Computed properties of KLiGeCl6 (F-43m)

This crystal was built from K2GeCl6 (I4/m; itself a constructed crystal) by replacing 50% of the K by Cs in an ordered pattern, then replacing Cs by Li.

How was it computed?
HSE06: hybrid DFT (our DFT code), gave the structure
r2SCAN: meta-GGA DFT (our DFT code), relaxed for itself
LDA+SOC: plane-wave DFT (our DFT code), relaxed for itself

Computing times, on virtual CPUs of a shared AMD EPYC server
Method | k-points | One run
HSE06 (our DFT code) | 5×5×5 | 48 s on 4 CPUs
r2SCAN (our DFT code) | 5×5×5 | 28 s on 1 CPU
LDA+SOC (our DFT code) | 5×5×5 | 24 s on 1 CPU
r2SCAN+rVV10 (our DFT code) | 5×5×5 | 19 s on 1 CPU
mTASK (VASP) | 5×5×5 | not given
r2SCANh (VASP) | 3×3×3 | not given
One run is the wall time to compute the 9-atom cell from scratch, at fixed geometry with those k-points, plus any analysis of its bands, orbitals and charges, which differs between methods. Semilocal runs correct the energies, forces and stresses of r2SCANh (VASP) for a coarse k-mesh, and a single run's time leaves them out.

A machine-learned potential finds that this structure, once disturbed, distorts and gains at least 80 meV per atom.

Where are the atoms?
data_KLiGeCl6
_symmetry_space_group_name_H-M 'F-43m'
_symmetry_Int_Tables_number 216
_cell_length_a 9.725
_cell_length_b 9.725
_cell_length_c 9.725
_cell_angle_alpha 90
_cell_angle_beta 90
_cell_angle_gamma 90
loop_
_atom_site_label
_atom_site_fract_x
_atom_site_fract_y
_atom_site_fract_z
Cl1 0 0 0.2357
Li1 0.25 0.25 0.25
K1 0.25 0.25 0.75
Ge1 0 0 0

What does the calculation predict?
Property | Method and value
Band gap (eV) | HSE06 gives 3.31, r2SCAN gives 2.25, LDA+SOC gives 1.36
Formation energy (eV/atom) | HSE06 gives −1.289, r2SCAN gives −1.417, LDA+SOC gives −1.418
Volume per atom (Å³) | HSE06 gives 25.55, r2SCAN gives 24.88, LDA+SOC gives 22.44
Harmonic-mean electron mass (m_e) | r2SCAN gives 0.471, LDA+SOC gives 0.362

In HSE06 the gap is direct. mTASK in the program VASP disagrees on the harmonic-mean electron mass, giving 0.677 m_e.

What is known of its stability?
At 0 K, HSE06 finds it unstable, with imaginary vibration at the zone centre (down to 181i cm⁻¹).